Relaxed structures from a DFT study of VO3 (C2/m)

They can include metastable forms and reference structures, such as a clean host or a free molecule. Learned potentials proposed many of the starting structures, and made any amorphous part.

A crystal (VO3, net moment 2 μB), relaxed in rev-vdW-DF2:
{"group": "C2/m", "cell": {"a": 11.672, "b": 3.602, "c": 10.938, "beta": 94.52}, "sites": [["O", "4i", 0.0501, 0.5, 0.0197], ["O", "4i", 0.0736, 0, 0.4106], ["O", "4i", 0.0738, 0, 0.7896], ["O", "4i", 0.1128, 0.5, 0.6156], ["O", "4i", 0.1917, 0, 0.2085], ["O", "4i", 0.2476, 0, 0.609], ["V", "4i", 0.076, 0, 0.6459], ["V", "4i", 0.2147, 0, 0.3519]]}
